Relaxed structures from a DFT study of perovskite BaZrO3; (001) film at +1% biaxial strain

They can include metastable forms, forms that only their symmetry keeps from distorting, and reference structures, such as a clean host or a free molecule. Many lattices were held, and may come from another functional. Learned potentials proposed many of the starting structures, and made any amorphous part.

A crystal, started in the perovskite structure (BaZrO3), relaxed in PBEsol while clamped as a (001) film:
{"group": "Fmmm", "cell": {"a": 8.304, "b": 8.44, "c": 8.44}, "sites": [["Ba", "8i", 0, 0, 0.2494], ["O", "8f", 0.25, 0.25, 0.25], ["O", "8g", 0.2279, 0, 0.5], ["O", "8h", 0, 0.227, 0], ["Zr", "8e", 0.25, 0.25, 0]]}

A crystal, started in the perovskite structure (BaZrO3), relaxed in r2SCAN+rVV10 while clamped as a (001) film:
{"group": "Fmmm", "cell": {"a": 8.342, "b": 8.472, "c": 8.472}, "sites": [["Ba", "8i", 0, 0, 0.2497], ["O", "8f", 0.25, 0.25, 0.25], ["O", "8g", 0.2387, 0, 0.5], ["O", "8h", 0, 0.2383, 0], ["Zr", "8e", 0.25, 0.25, 0]]}

A crystal, started in the perovskite structure (BaZrO3), relaxed in LDA while clamped as a (001) film:
{"group": "Fmmm", "cell": {"a": 8.237, "b": 8.375, "c": 8.375}, "sites": [["Ba", "8i", 0, 0, 0.2493], ["O", "8f", 0.25, 0.25, 0.25], ["O", "8g", 0.2245, 0, 0.5], ["O", "8h", 0, 0.2234, 0], ["Zr", "8e", 0.25, 0.25, 0]]}
